Relaxed structures from a DFT study of an O vacancy in a stack of amorphous Al2O3 between Ru(0001) electrodes

They can include metastable forms and reference structures, such as a clean host or a free molecule. Learned potentials proposed many of the starting structures, and made any amorphous part.

A periodic cell (Al56O83Ru75), relaxed in r2SCAN:
214
Lattice="9.7515 0 0 0.3751 9.7442 0 0.039 -0.5959 27.3026" pbc="T T T"
Ru 3.334 0.411 0.003
Ru 5.937 1.037 0.033
Ru 1.417 2.369 0.016
Ru 4 2.959 0
Ru 2.133 4.987 0.029
Ru 5.494 8.21 0.009
Ru 7.438 0.604 2.045
Ru 0.298 1.245 2.038
Ru 8.172 3.213 2.015
Ru 6.315 5.172 1.999
Ru 8.932 5.819 2.045
Ru 4.413 7.089 2.044
Ru 7.067 7.738 1.983
Ru 9.684 8.394 2.017
Ru 2.544 9.064 2.023
Ru 5.177 9.698 2.04
Ru 2.929 1.917 2.093
Ru 5.546 2.581 2.057
Ru 1.02 3.848 2.104
Ru 3.67 4.497 2.065
Ru 1.794 6.471 2.051
Ru 3.296 0.391 4.189
Ru 5.937 1.055 4.193
Ru 8.559 1.695 4.182
Ru 1.434 2.333 4.218
Ru 4.06 2.992 4.196
Ru 6.682 3.646 4.176
Ru 9.29 4.294 4.201
Ru 2.178 4.937 4.199
Ru 4.818 5.595 4.182
Ru 7.424 6.245 4.173
Ru 0.286 6.893 4.185
Ru 2.931 7.556 4.17
Ru 5.564 8.185 4.178
Ru 8.185 8.839 4.176
Ru 1.055 9.485 4.196
Ru 4.796 -0.044 6.293
Ru 7.424 0.62 6.332
Ru 5.577 2.555 6.323
Ru 8.188 3.206 6.35
Ru 3.677 4.513 6.332
Ru 6.305 5.147 6.31
Ru 8.932 5.802 6.337
Ru 1.786 6.467 6.305
Ru 4.427 7.093 6.333
Ru 9.68 8.396 6.341
Ru 0.293 1.255 6.357
Ru 2.928 1.898 6.376
Ru 1.037 3.853 6.361
Ru 7.048 7.737 6.353
Ru 2.544 9.06 6.355
Ru 3.309 0.368 8.419
Ru 5.876 0.998 8.378
Ru 8.563 1.631 8.417
Ru 1.452 2.325 8.43
Ru 4.057 3.017 8.371
Ru 6.655 3.638 8.381
Ru 9.326 4.322 8.435
Ru 2.205 4.961 8.4
Ru 4.802 5.619 8.378
Ru 7.443 6.248 8.402
Ru 0.298 6.879 8.416
Ru 2.894 7.493 8.374
Ru 5.525 8.192 8.408
Ru 8.2 8.812 8.379
Ru 1.082 9.47 8.391
O 4.771 -0.054 9.922
O 6.279 3.424 10.273
O 8.649 1.135 10.47
Al 2.699 4.003 10.662
Al 7.84 7.203 10.799
O 1.576 2.503 11.05
Al 9.546 2.484 11.114
O 8.939 4.181 11.111
O 7.301 8.796 11.326
Al 7.121 4.426 11.381
Al 5.264 -0.07 11.646
O 6.601 6.121 11.64
O 4.006 3.637 11.891
Al 7.895 0.479 11.969
O 1.88 5.038 11.953
O 9.098 6.766 12.149
Al 9.915 5.204 12.214
O 6.329 1.21 12.339
O 3.938 1.052 12.45
Al 2.352 1.796 12.472
O 9.136 1.938 12.781
Al 5.332 2.649 12.769
O 4.95 8.445 12.768
O 6.902 3.637 12.933
Al 5.706 6.84 13.014
O 1.632 0.353 13.208
Al 3.119 4.57 13.245
O 9.013 9.234 13.294
O 4.297 5.935 13.482
Al 3.311 -0.3 13.686
Al 8.758 7.569 13.739
O 2.373 2.927 13.797
O 9.478 4.488 13.802
Al 9.749 0.657 14.03
Al 8.18 3.201 14.174
O 7.056 7.197 14.229
O 4.86 3.181 14.433
O 2.349 5.243 14.753
O 10.009 6.995 14.898
O 3.297 8.164 14.947
O 8.551 1.628 15.109
Al 0.639 5.217 15.146
O 3.7 0.727 15.193
Al 3.644 6.393 15.202
Al 3.343 2.497 15.257
O 0.566 -0.152 15.57
O 7.359 4.01 15.616
O 5.283 5.942 15.841
Al 5.569 4.134 15.902
Al 6.66 7.299 16.019
Al 1.211 7.9 16.126
O 1.889 2.308 16.43
O 7.964 8.642 16.423
Al 3.859 9.192 16.38
Al 7.754 0.692 16.473
O 3.975 3.552 16.637
O 9.794 4.755 16.647
O 6.248 1.421 16.844
O 2.586 6.799 16.766
Al 0.901 0.974 16.887
O 5.312 8.344 16.895
Al 8.145 4.583 17.169
O 7.536 6.343 17.363
O 2.145 -0.199 17.609
O 0.471 7.99 17.75
O 9.092 1.172 17.763
Al 2.695 3.08 17.827
O 6.199 3.989 17.846
Al 8.529 7.66 18.145
Al 5.657 2.272 18.181
Al 3.007 6.24 18.361
O 4.752 6.34 18.633
Al 5.651 7.873 18.563
O 3.925 1.954 18.663
O 8.655 3.939 18.848
O 2.552 4.628 18.826
O 1.255 2.539 19.012
O 7.232 8.566 19.015
Al 1.557 8.724 19.005
Al 9.224 2.246 19.227
Al 5.661 4.984 19.221
O 6.649 1.647 19.614
O 2.578 7.407 19.597
O 9.046 6.779 19.813
O 4.933 8.879 19.792
Al 1.66 3.864 20.151
O 10.076 9.126 20.18
Al 6.164 -0.018 20.278
Al 3.434 1.453 20.279
O 5.034 3.819 20.308
Al 8.522 5.108 20.26
O 6.769 5.853 20.261
O 2.275 0.131 20.515
Al 3.602 8.195 20.861
O 9.427 1.804 21.047
Al 6.249 2.825 20.953
Al 8.941 8.024 21.13
O 2.699 2.863 21.157
O 7.776 3.762 21.196
O 0.522 4.74 21.182
O 4.858 1.034 21.291
O 7.295 -0.47 21.576
Al 0.728 0.36 21.564
O 4.912 7.269 21.884
Al 6.379 6.241 21.953
O 2.6 8.005 22.35
Al 8.419 2.586 22.376
O 8.023 6.774 22.443
O 6.492 2.364 22.638
O 9.919 8.785 22.611
Al 2.643 2.726 22.891
O 1.647 1.273 23.02
Al 0.568 4.806 22.975
Al 5.038 0.944 23.067
Al 7.965 -0.214 23.347
O 6.118 5.074 23.26
Al 4.128 7.722 23.462
O 4.21 2.441 23.584
O 9.086 3.756 23.593
O 2.133 4.247 23.574
O 3.785 -0.228 23.723
O 8.663 1.364 23.704
Al 1.439 7.752 23.684
O 0.401 6.319 23.833
O 6.295 0.165 23.929
Al 5.651 3.464 23.905
Al 8.458 6.599 24.294
Al 2.28 0.403 24.45
O 2.952 6.779 24.448
O 5.601 7.408 24.475
O 8.281 8.3 24.733
Al 8.553 2.639 25.009
Al 2.874 5.111 25.035
Al 6 5.774 25.02
O 1.506 8.958 24.976
O 6.811 3.038 25.15
O 4.616 4.61 25.087
Al 6.541 8.75 25.213
O 2.806 1.367 25.806
Ru 7.534 5.712 27.054
Ru 6.719 3.04 27.249
Ru 8.264 8.285 27.232
Ru 1.103 8.876 27.204
Ru 8.606 1.108 27.293
Ru 9.366 3.68 27.276
Ru 4.79 4.939 27.287
Ru 0.335 6.25 27.27
Ru 2.967 6.959 27.271
